Relaxed crystal structures

La3Si6N11 (P4bm), relaxed in r2SCAN+rVV10:
{"group": "P4bm", "cell": {"a": 10.178, "c": 4.832}, "sites": [["La", "2a", 0, 0, 0], ["La", "4c", 0.181, 0.681, 0.0156], ["Si", "4c", 0.3834, 0.8834, 0.0429], ["Si", "8d", 0.078, 0.2097, 0.5333], ["N", "2b", 0.5, 0, 0.0724], ["N", "4c", 0.3472, 0.8472, 0.6957], ["N", "8d", 0.0741, 0.2327, 0.1795], ["N", "8d", 0.0804, 0.8217, 0.6397]]}
